Relaxed point defects in Hg5Cd11P32 (P1)

Each is one defect in a periodic cell, named by the atoms that it adds and removes. Nearby atoms may have rearranged, and its site needn't be the most stable one. Unless it was free, the lattice is the bulk crystal's, which may come from another functional.

One Cd vacancy (Cd21Hg10P64, charge +4), relaxed in r2SCAN+rVV10:
95
Lattice="-0.0016 -10.5564 0.0013 -10.557 -0.0016 0.0006 0.0012 0.0025 -19.7689" pbc="T T T"
P -10.539 -10.427 -19.755
P -5.184 -10.4 -19.684
P -2.619 -8.036 -19.731
P -10.499 -5.189 -19.739
P -2.56 -2.765 -19.669
P -6.96 -9.675 -18.75
P -6.877 -4.268 -18.613
P -1.571 -9.51 -18.535
P -1.565 -4.311 -18.51
Hg -8.603 -6.1 -18.203
Hg -3.436 -6.109 -18.168
Hg -8.731 -0.879 -18.207
Hg -3.272 -0.83 -18.104
Cd -6.145 -3.295 -16.422
Cd -0.825 -8.562 -16.295
Cd -0.799 -3.352 -16.296
P -4.497 -6.988 -15.963
P -9.458 -6.879 -16.007
P -9.548 -1.533 -15.97
P -4.359 -1.535 -15.899
P -5.213 -10.318 -14.985
P -5.086 -5.17 -14.958
P -7.832 -7.836 -14.948
P -10.386 -10.421 -14.776
P -2.836 -7.796 -14.813
P -10.334 -5.22 -14.798
P -7.985 -2.493 -14.827
P -2.759 -2.543 -14.813
P -3.654 -9.521 -13.703
P -8.808 -9.36 -13.726
P -3.626 -4.206 -13.661
P -8.857 -4.133 -13.664
Cd -1.761 -5.973 -13.298
Cd -1.776 -0.692 -13.278
Hg -7.067 -5.916 -13.235
Hg -7.104 -0.602 -13.182
Cd -9.803 -8.764 -11.414
Cd -4.55 -8.773 -11.442
Cd -9.839 -3.485 -11.408
Cd -4.567 -3.493 -11.425
P -6.322 -6.932 -11.063
P -1.062 -6.938 -11.065
P -1.072 -1.654 -11.057
P -6.32 -1.634 -11.062
P -7.964 -7.798 -9.888
P -2.694 -7.834 -9.895
P -5.333 -5.406 -9.884
P -0.083 -5.417 -9.897
P -2.698 -2.56 -9.888
P -7.969 -2.523 -9.902
P -5.317 -0.117 -9.883
P -0.079 -0.132 -9.896
P -8.991 -6.294 -8.72
P -3.705 -6.322 -8.715
P -8.987 -1.012 -8.731
P -3.704 -1.042 -8.71
Cd -7.203 -9.746 -8.357
Cd -7.209 -4.464 -8.361
Hg -1.959 -9.772 -8.298
Hg -1.958 -4.5 -8.303
Cd -9.741 -7.221 -6.476
Cd -4.472 -7.216 -6.465
Cd -9.728 -1.926 -6.472
Cd -4.47 -1.941 -6.462
P -6.316 -8.996 -6.109
P -0.998 -9.01 -6.105
P -6.317 -3.712 -6.113
P -0.988 -3.723 -6.114
P -7.833 -7.999 -4.928
P -2.531 -7.982 -4.947
P -0.117 -5.355 -4.929
P -5.413 -5.332 -4.94
P -7.823 -2.705 -4.925
P -2.527 -2.711 -4.949
P -5.408 -0.055 -4.933
P -0.112 -0.078 -4.923
P -1.647 -6.358 -3.767
P -6.933 -6.345 -3.783
P -6.916 -1.064 -3.758
P -1.643 -1.096 -3.762
Cd -3.457 -9.856 -3.429
Hg -8.74 -4.583 -3.356
Cd -3.473 -4.561 -3.416
Hg -8.744 -9.868 -3.332
Cd -5.961 -7.055 -1.582
Cd -5.974 -1.868 -1.565
Cd -0.755 -7.06 -1.526
Cd -0.748 -1.81 -1.514
P -9.537 -8.895 -1.155
P -4.224 -8.922 -1.17
P -9.533 -3.652 -1.154
P -4.158 -3.636 -1.119
P -7.825 -8.036 -0.059
P -5.233 -5.146 -0.015
P -7.88 -2.754 -0.02

One Cd vacancy (Cd21Hg10P64, charge +3, atomic moments summing to 0.5 μB), loosely relaxed in r2SCAN+rVV10:
95
Lattice="-0.0016 -10.5564 0.0013 -10.557 -0.0016 0.0006 0.0012 0.0025 -19.7689" pbc="T T T"
P -5.177 -10.398 -19.68
P -2.615 -8.039 -19.744
P -10.489 -5.19 -19.747
P -2.552 -2.753 -19.674
P -6.956 -9.679 -18.749
P -1.559 -9.512 -18.554
P -6.861 -4.266 -18.609
P -1.555 -4.299 -18.523
Hg -8.599 -6.093 -18.193
Hg -3.418 -6.103 -18.177
Hg -8.737 -0.887 -18.197
Hg -3.253 -0.817 -18.082
Cd -6.141 -3.285 -16.405
Cd -0.828 -8.571 -16.309
Cd -0.811 -3.36 -16.294
P -9.459 -6.886 -16.004
P -4.475 -6.947 -15.981
P -9.565 -1.539 -15.961
P -4.339 -1.529 -15.919
P -5.226 -10.357 -14.928
P -7.836 -7.856 -14.946
P -5.098 -5.16 -14.944
P -10.406 -10.426 -14.784
P -2.83 -7.8 -14.848
P -10.344 -5.234 -14.8
P -8 -2.507 -14.824
P -2.76 -2.546 -14.805
P -3.674 -9.49 -13.688
P -8.833 -9.37 -13.716
P -8.88 -4.145 -13.654
P -3.625 -4.202 -13.649
Cd -1.78 -5.983 -13.304
Cd -1.801 -0.674 -13.28
Hg -7.077 -5.929 -13.246
Hg -7.132 -0.624 -13.188
Cd -9.813 -8.743 -11.414
Cd -4.551 -8.744 -11.432
Cd -9.852 -3.466 -11.409
Cd -4.562 -3.487 -11.412
P -6.335 -6.914 -11.055
P -1.074 -6.924 -11.066
P -6.313 -1.631 -11.064
P -1.085 -1.634 -11.058
P -7.971 -7.793 -9.878
P -2.694 -7.832 -9.883
P -5.337 -5.396 -9.878
P -0.087 -5.404 -9.901
P -2.696 -2.551 -9.875
P -7.969 -2.511 -9.907
P -5.318 -0.107 -9.883
P -0.074 -0.119 -9.903
P -9.006 -6.287 -8.717
P -3.712 -6.321 -8.711
P -9 -1.016 -8.724
P -3.703 -1.026 -8.707
Cd -7.212 -9.747 -8.362
Cd -7.218 -4.459 -8.363
Hg -1.941 -9.758 -8.307
Hg -1.957 -4.502 -8.309
Cd -9.743 -7.222 -6.477
Cd -4.47 -7.23 -6.469
Cd -9.726 -1.932 -6.471
Cd -4.472 -1.945 -6.47
P -6.315 -9.007 -6.113
P -0.997 -9.018 -6.1
P -6.317 -3.718 -6.115
P -0.988 -3.731 -6.116
P -2.526 -2.717 -4.958
P -7.829 -8.006 -4.936
P -2.528 -7.988 -4.944
P -0.116 -5.357 -4.925
P -5.407 -5.341 -4.943
P -7.818 -2.709 -4.926
P -5.404 -0.063 -4.934
P -0.105 -0.083 -4.918
P -6.925 -6.355 -3.79
P -1.643 -6.362 -3.762
P -6.907 -1.07 -3.756
P -1.636 -1.108 -3.764
Cd -3.452 -9.871 -3.43
Hg -8.727 -4.586 -3.36
Cd -3.473 -4.566 -3.421
Hg -8.732 -9.867 -3.337
Cd -5.959 -7.062 -1.583
Cd -5.969 -1.869 -1.558
Cd -0.751 -7.068 -1.523
Cd -0.738 -1.82 -1.518
P -9.523 -8.897 -1.16
P -4.222 -8.93 -1.182
P -9.517 -3.654 -1.158
P -4.148 -3.635 -1.125
P -7.819 -8.037 -0.051
P -10.529 -10.433 0.003
P -5.222 -5.145 -0.023
P -7.87 -2.755 -0.011
